Relaxed structures from a DFT study of Rh(cyclo[CH2CH2CHCHCH2CHCHCH])Cp adsorbed on Rh(111)

They can include metastable forms and reference structures, such as a clean host or a free molecule. Learned potentials proposed many of the starting structures, and made any amorphous part.

A slab (C13H16Rh101), relaxed in rev-vdW-DF2 with the first 50 atoms held:
130
Lattice="13.4753 0 0 -6.7377 11.67 0 0 0 25" pbc="T T F"
Rh 0 1.556 6
Rh 2.695 1.556 6
Rh 5.39 1.556 6
Rh 8.085 1.556 6
Rh 10.78 1.556 6
Rh -1.347 3.89 6
Rh 1.348 3.89 6
Rh 4.043 3.89 6
Rh 6.738 3.89 6
Rh 9.433 3.89 6
Rh -2.695 6.224 6
Rh 0 6.224 6
Rh 2.695 6.224 6
Rh 5.39 6.224 6
Rh 8.085 6.224 6
Rh -4.043 8.558 6
Rh -1.347 8.558 6
Rh 1.348 8.558 6
Rh 4.043 8.558 6
Rh 6.738 8.558 6
Rh -5.39 10.892 6
Rh -2.695 10.892 6
Rh 0 10.892 6
Rh 2.695 10.892 6
Rh 5.39 10.892 6
Rh 1.348 0.778 8.2
Rh 4.043 0.778 8.2
Rh 6.738 0.778 8.2
Rh 9.433 0.778 8.2
Rh 12.128 0.778 8.2
Rh 0 3.112 8.2
Rh 2.695 3.112 8.2
Rh 5.39 3.112 8.2
Rh 8.085 3.112 8.2
Rh 10.78 3.112 8.2
Rh -1.347 5.446 8.2
Rh 1.348 5.446 8.2
Rh 4.043 5.446 8.2
Rh 6.738 5.446 8.2
Rh 9.433 5.446 8.2
Rh -2.695 7.78 8.2
Rh 0 7.78 8.2
Rh 2.695 7.78 8.2
Rh 5.39 7.78 8.2
Rh 8.085 7.78 8.2
Rh -4.043 10.114 8.2
Rh -1.347 10.114 8.2
Rh 1.348 10.114 8.2
Rh 4.043 10.114 8.2
Rh 6.738 10.114 8.2
Rh 2.699 0.004 10.356
Rh 5.396 0.01 10.372
Rh 8.085 0 10.354
Rh -1.347 2.336 10.354
Rh 1.351 2.337 10.353
Rh 4.043 2.346 10.378
Rh 6.732 2.347 10.366
Rh 9.427 2.337 10.354
Rh -2.696 4.67 10.356
Rh 0.012 4.674 10.359
Rh 2.721 4.651 10.375
Rh 5.379 4.672 10.39
Rh 8.075 4.671 10.366
Rh -1.341 7.003 10.352
Rh 1.357 7.02 10.384
Rh 4.046 6.985 10.372
Rh 6.72 6.992 10.382
Rh 9.426 6.999 10.359
Rh -2.689 9.337 10.359
Rh 0.014 9.329 10.377
Rh 2.679 9.317 10.397
Rh 5.381 9.325 10.359
Rh 8.081 9.331 10.36
Rh -6.737 11.668 10.352
Rh 4.038 11.664 10.359
Rh 2.671 1.538 12.527
Rh 5.385 1.523 12.526
Rh -0.007 1.552 12.525
Rh 8.101 1.562 12.522
Rh 10.787 1.566 12.524
Rh -1.351 3.888 12.527
Rh 1.331 3.87 12.526
Rh 9.447 3.889 12.521
Rh -2.692 6.223 12.53
Rh -0.013 6.21 12.516
Rh 2.648 6.184 12.496
Rh 8.111 6.245 12.518
Rh -4.034 8.565 12.529
Rh -1.364 8.551 12.519
Rh 4.08 8.585 12.513
Rh 6.747 8.579 12.536
Rh -5.387 10.893 12.53
Rh -2.704 10.886 12.529
Rh -0.005 10.907 12.523
Rh 2.714 10.913 12.526
Rh 5.405 10.904 12.521
Rh 6.753 3.914 12.571
Rh 4.012 3.878 12.74
Rh 5.43 6.249 12.757
Rh 1.339 8.583 12.871
C 5.033 3.349 14.628
C 6.266 4.157 14.592
Rh 3.408 7.223 14.649
C 5.835 5.571 14.78
H 2.814 10.883 14.805
H 5.042 2.275 14.858
C 3.906 4.205 14.892
H -0.33 7.972 14.889
C 0.766 8.114 14.931
C 1.203 9.464 14.89
H 0.393 10.212 14.878
H 1.101 6.018 15.016
H 7.172 3.793 15.097
H 6.553 6.261 15.238
H 2.96 3.827 15.286
C 4.435 5.54 15.318
H 4.633 9.521 15.294
C 1.524 6.944 15.452
C 2.488 10.034 15.453
C 3.68 9.12 15.66
H 4.377 5.669 16.416
H 2.232 10.521 16.42
C 3.719 8.151 16.674
C 1.641 6.788 16.968
H 4.702 7.82 17.021
H 2.079 5.796 17.17
H 0.635 6.787 17.431
C 2.531 7.878 17.573
H 1.942 8.803 17.7
H 2.871 7.584 18.576

A slab (C13H16Rh101), relaxed in rev-vdW-DF2 with the first 50 atoms held:
130
Lattice="13.4753 0 0 -6.7377 11.67 0 0 0 25" pbc="T T F"
Rh 0 1.556 6
Rh 2.695 1.556 6
Rh 5.39 1.556 6
Rh 8.085 1.556 6
Rh 10.78 1.556 6
Rh -1.347 3.89 6
Rh 1.348 3.89 6
Rh 4.043 3.89 6
Rh 6.738 3.89 6
Rh 9.433 3.89 6
Rh -2.695 6.224 6
Rh 0 6.224 6
Rh 2.695 6.224 6
Rh 5.39 6.224 6
Rh 8.085 6.224 6
Rh -4.043 8.558 6
Rh -1.347 8.558 6
Rh 1.348 8.558 6
Rh 4.043 8.558 6
Rh 6.738 8.558 6
Rh -5.39 10.892 6
Rh -2.695 10.892 6
Rh 0 10.892 6
Rh 2.695 10.892 6
Rh 5.39 10.892 6
Rh 1.348 0.778 8.2
Rh 4.043 0.778 8.2
Rh 6.738 0.778 8.2
Rh 9.433 0.778 8.2
Rh 12.128 0.778 8.2
Rh 0 3.112 8.2
Rh 2.695 3.112 8.2
Rh 5.39 3.112 8.2
Rh 8.085 3.112 8.2
Rh 10.78 3.112 8.2
Rh -1.347 5.446 8.2
Rh 1.348 5.446 8.2
Rh 4.043 5.446 8.2
Rh 6.738 5.446 8.2
Rh 9.433 5.446 8.2
Rh -2.695 7.78 8.2
Rh 0 7.78 8.2
Rh 2.695 7.78 8.2
Rh 5.39 7.78 8.2
Rh 8.085 7.78 8.2
Rh -4.043 10.114 8.2
Rh -1.347 10.114 8.2
Rh 1.348 10.114 8.2
Rh 4.043 10.114 8.2
Rh 6.738 10.114 8.2
Rh 0.013 0.001 10.378
Rh 2.688 0.009 10.381
Rh 5.387 0.003 10.352
Rh 8.083 0.024 10.38
Rh 10.79 0 10.362
Rh 1.348 2.329 10.37
Rh 4.029 2.326 10.379
Rh 6.747 2.322 10.384
Rh 9.427 2.322 10.384
Rh 12.119 2.323 10.367
Rh -0.002 4.662 10.355
Rh 2.696 4.667 10.357
Rh 5.385 4.659 10.361
Rh 8.08 4.66 10.351
Rh 10.773 4.656 10.361
Rh -1.348 7 10.354
Rh 1.35 7.004 10.355
Rh 4.047 7.015 10.365
Rh 6.735 7.01 10.36
Rh 9.431 6.997 10.351
Rh -5.392 9.343 10.371
Rh -2.697 9.338 10.352
Rh 0.005 9.342 10.356
Rh 2.703 9.344 10.369
Rh 5.397 9.365 10.392
Rh 5.367 1.55 12.525
Rh -0.012 1.608 12.547
Rh 10.77 1.559 12.528
Rh -1.35 3.909 12.523
Rh 1.356 3.932 12.524
Rh 4.032 3.889 12.533
Rh 6.728 3.902 12.519
Rh 9.429 3.904 12.524
Rh -2.691 6.216 12.527
Rh -0.002 6.226 12.526
Rh 2.704 6.238 12.532
Rh 5.384 6.211 12.533
Rh 8.087 6.211 12.527
Rh -4.018 8.513 12.512
Rh -1.343 8.543 12.525
Rh 1.346 8.539 12.525
Rh 6.735 8.505 12.522
Rh -2.656 10.872 12.516
Rh -0.007 10.876 12.516
Rh 2.658 10.87 12.5
Rh 4.048 8.569 12.562
Rh -5.336 10.799 12.639
Rh 2.663 1.557 12.661
Rh 5.43 10.934 12.714
Rh 8.08 1.549 12.818
C 1.677 1.097 14.613
C 0.2 1.243 14.586
C 6.314 11.553 14.635
C -6.027 10.603 14.686
C -4.791 11.331 14.694
Rh 3.756 11.34 14.701
C 8.742 2.064 14.839
C 7.521 1.348 14.91
H 8.674 3.168 14.854
H 6.594 1.929 15
H 7.34 9.577 15.042
H -3.837 10.919 15.027
H -0.268 2.074 15.126
H 1.671 9.76 15.09
H -0.158 11.11 15.14
H 2.294 1.824 15.157
H 10.852 2.17 15.201
C 9.991 1.535 15.473
H 5.555 11.395 15.472
C 1.903 10.726 15.558
C 0.701 11.659 15.574
C 2.942 10.675 16.53
H 7.155 0.181 16.632
H 3.361 9.684 16.746
C 9.818 1.476 17.023
H 8.844 1.921 17.282
H 10.579 2.119 17.49
C 9.915 0.05 17.592
H 4.179 11.55 18.018
H 2.467 11.587 18.432

A slab (C13H16Rh101), relaxed in rev-vdW-DF2 with the first 50 atoms held:
130
Lattice="13.4753 0 0 -6.7377 11.67 0 0 0 25" pbc="T T F"
Rh 0 1.556 6
Rh 2.695 1.556 6
Rh 5.39 1.556 6
Rh 8.085 1.556 6
Rh 10.78 1.556 6
Rh -1.347 3.89 6
Rh 1.348 3.89 6
Rh 4.043 3.89 6
Rh 6.738 3.89 6
Rh 9.433 3.89 6
Rh -2.695 6.224 6
Rh 0 6.224 6
Rh 2.695 6.224 6
Rh 5.39 6.224 6
Rh 8.085 6.224 6
Rh -4.043 8.558 6
Rh -1.347 8.558 6
Rh 1.348 8.558 6
Rh 4.043 8.558 6
Rh 6.738 8.558 6
Rh -5.39 10.892 6
Rh -2.695 10.892 6
Rh 0 10.892 6
Rh 2.695 10.892 6
Rh 5.39 10.892 6
Rh 1.348 0.778 8.2
Rh 4.043 0.778 8.2
Rh 6.738 0.778 8.2
Rh 9.433 0.778 8.2
Rh 12.128 0.778 8.2
Rh 0 3.112 8.2
Rh 2.695 3.112 8.2
Rh 5.39 3.112 8.2
Rh 8.085 3.112 8.2
Rh 10.78 3.112 8.2
Rh -1.347 5.446 8.2
Rh 1.348 5.446 8.2
Rh 4.043 5.446 8.2
Rh 6.738 5.446 8.2
Rh 9.433 5.446 8.2
Rh -2.695 7.78 8.2
Rh 0 7.78 8.2
Rh 2.695 7.78 8.2
Rh 5.39 7.78 8.2
Rh 8.085 7.78 8.2
Rh -4.043 10.114 8.2
Rh -1.347 10.114 8.2
Rh 1.348 10.114 8.2
Rh 4.043 10.114 8.2
Rh 6.738 10.114 8.2
Rh 10.781 4.661 10.348
Rh 0.001 0.01 10.361
Rh 2.7 0.003 10.357
Rh 5.399 0.007 10.377
Rh 8.073 0.014 10.395
Rh 10.77 0.012 10.371
Rh 1.345 2.33 10.366
Rh 4.054 2.329 10.377
Rh 6.745 2.32 10.395
Rh 9.439 2.329 10.391
Rh 12.126 2.327 10.371
Rh -0.007 4.662 10.354
Rh 2.695 4.661 10.356
Rh 5.394 4.659 10.357
Rh 8.089 4.652 10.37
Rh -1.347 7.006 10.355
Rh 1.345 7.008 10.354
Rh 4.042 7.002 10.352
Rh 6.737 7.001 10.358
Rh 9.431 7 10.354
Rh -5.394 9.342 10.357
Rh -2.694 9.344 10.356
Rh 2.691 9.346 10.352
Rh -0.002 9.357 10.384
Rh 5.39 9.353 10.384
Rh 2.667 1.563 12.511
Rh -1.345 3.922 12.515
Rh 1.347 3.904 12.524
Rh 4.029 3.911 12.521
Rh 6.738 3.925 12.532
Rh 9.433 3.912 12.528
Rh -2.703 6.227 12.525
Rh 0 6.224 12.526
Rh 2.693 6.222 12.528
Rh 5.385 6.225 12.528
Rh 8.088 6.223 12.53
Rh -4.053 8.547 12.526
Rh -1.36 8.525 12.518
Rh 1.344 8.533 12.526
Rh 4.035 8.529 12.526
Rh 6.742 8.543 12.527
Rh 2.683 10.839 12.511
Rh -5.381 10.882 12.518
Rh -2.736 10.863 12.518
Rh 10.829 1.497 12.612
Rh 0.011 1.603 12.626
Rh 5.387 10.846 12.563
Rh 5.345 1.577 12.682
Rh 8.088 1.551 12.682
Rh -0.022 10.853 12.712
C 11.753 0.593 14.448
H 5.338 11.143 14.409
C 5.096 0.767 14.696
C 7.43 1.244 14.686
C -0.547 1.448 14.667
C 6.061 1.829 14.696
Rh 9.605 2.413 14.728
C -0.914 11.152 14.71
C 0.492 11.436 14.728
H 0.354 0.896 14.988
H 4.076 0.862 15.072
H 5.87 2.832 15.082
H -2.099 4.421 15.083
H -1.359 10.236 15.101
H 1.232 10.753 15.146
H 3.128 11.541 15.107
H 0.007 3.461 15.187
C 10.572 0.681 15.351
C -0.749 2.718 15.496
C 11.363 3.407 15.505
H 8.068 1.647 15.555
H -0.489 2.459 16.542
C 10.395 3.181 16.525
H 9.77 4.031 16.827
C 10.89 0.724 16.867
H 11.96 0.504 17.01
H 3.606 11.574 17.359
C 10.52 2.065 17.537
H 9.557 1.968 18.061
H 11.264 2.325 18.315

A slab (C13H16Rh101), relaxed in rev-vdW-DF2 with the first 50 atoms held:
130
Lattice="13.4753 0 0 -6.7377 11.67 0 0 0 25" pbc="T T F"
Rh 0 1.556 6
Rh 2.695 1.556 6
Rh 5.39 1.556 6
Rh 8.085 1.556 6
Rh 10.78 1.556 6
Rh -1.347 3.89 6
Rh 1.348 3.89 6
Rh 4.043 3.89 6
Rh 6.738 3.89 6
Rh 9.433 3.89 6
Rh -2.695 6.224 6
Rh 0 6.224 6
Rh 2.695 6.224 6
Rh 5.39 6.224 6
Rh 8.085 6.224 6
Rh -4.043 8.558 6
Rh -1.347 8.558 6
Rh 1.348 8.558 6
Rh 4.043 8.558 6
Rh 6.738 8.558 6
Rh -5.39 10.892 6
Rh -2.695 10.892 6
Rh 0 10.892 6
Rh 2.695 10.892 6
Rh 5.39 10.892 6
Rh 1.348 0.778 8.2
Rh 4.043 0.778 8.2
Rh 6.738 0.778 8.2
Rh 9.433 0.778 8.2
Rh 12.128 0.778 8.2
Rh 0 3.112 8.2
Rh 2.695 3.112 8.2
Rh 5.39 3.112 8.2
Rh 8.085 3.112 8.2
Rh 10.78 3.112 8.2
Rh -1.347 5.446 8.2
Rh 1.348 5.446 8.2
Rh 4.043 5.446 8.2
Rh 6.738 5.446 8.2
Rh 9.433 5.446 8.2
Rh -2.695 7.78 8.2
Rh 0 7.78 8.2
Rh 2.695 7.78 8.2
Rh 5.39 7.78 8.2
Rh 8.085 7.78 8.2
Rh -4.043 10.114 8.2
Rh -1.347 10.114 8.2
Rh 1.348 10.114 8.2
Rh 4.043 10.114 8.2
Rh 6.738 10.114 8.2
Rh -5.393 9.339 10.349
Rh 2.691 9.34 10.349
Rh 2.694 0.003 10.354
Rh 5.399 0.008 10.361
Rh 8.094 0.021 10.402
Rh 1.34 2.33 10.357
Rh 4.051 2.334 10.359
Rh 6.757 2.337 10.399
Rh 9.424 2.329 10.402
Rh 12.115 2.327 10.361
Rh -0.011 4.663 10.357
Rh 2.695 4.667 10.352
Rh 5.4 4.662 10.366
Rh 8.089 4.658 10.37
Rh 10.768 4.66 10.371
Rh -1.353 6.999 10.358
Rh 1.342 7.005 10.352
Rh 4.039 7.006 10.351
Rh 6.734 7.007 10.356
Rh 9.425 6.995 10.357
Rh -2.694 9.338 10.354
Rh 0.001 9.348 10.358
Rh 5.385 9.352 10.37
Rh 4.057 11.664 10.385
Rh 6.724 11.664 10.378
Rh 5.353 1.532 12.53
Rh 10.789 1.55 12.546
Rh 0.009 1.573 12.518
Rh 2.689 1.56 12.527
Rh -1.353 3.893 12.526
Rh 1.339 3.893 12.527
Rh 4.005 3.902 12.512
Rh -2.687 6.237 12.525
Rh -0.004 6.222 12.529
Rh 2.678 6.219 12.522
Rh 5.36 6.246 12.507
Rh 8.092 6.271 12.521
Rh 1.332 8.543 12.519
Rh 4.023 8.543 12.51
Rh -4.032 8.563 12.522
Rh -1.348 8.559 12.528
Rh 6.749 8.556 12.511
Rh 2.706 10.842 12.512
Rh -5.368 10.892 12.508
Rh -2.696 10.888 12.53
Rh -0.012 10.877 12.545
Rh 6.695 3.947 12.638
Rh 9.44 3.907 12.617
Rh 5.426 10.883 12.826
Rh 8.046 1.571 12.858
C 8.814 3.791 14.649
C 7.504 4.47 14.628
Rh 9.598 0.317 14.739
C 6.447 3.494 14.703
H 4.172 8.397 14.694
C 7.065 2.167 14.796
C 8.502 2.348 14.84
C 5.553 10.046 14.849
H 0.042 0.128 14.946
H 7.383 5.516 14.925
H 6.478 9.449 14.888
C 5.732 11.453 14.9
H 11.753 1.776 15.021
H 5.438 3.696 15.065
H 6.553 1.316 15.248
H 9.647 4.243 15.199
H 2.17 9.449 15.18
C 11.495 0.78 15.427
C 4.352 9.282 15.358
C 3.041 10.003 15.553
H 9.089 1.849 15.684
H 4.656 8.81 16.319
C 2.816 10.907 16.62
C 11.412 0.874 16.958
H 1.794 10.995 17.005
H 10.861 1.796 17.214
H 12.427 0.987 17.386
C 3.942 11.333 17.545
H 4.652 10.497 17.673
H 3.549 11.568 18.545
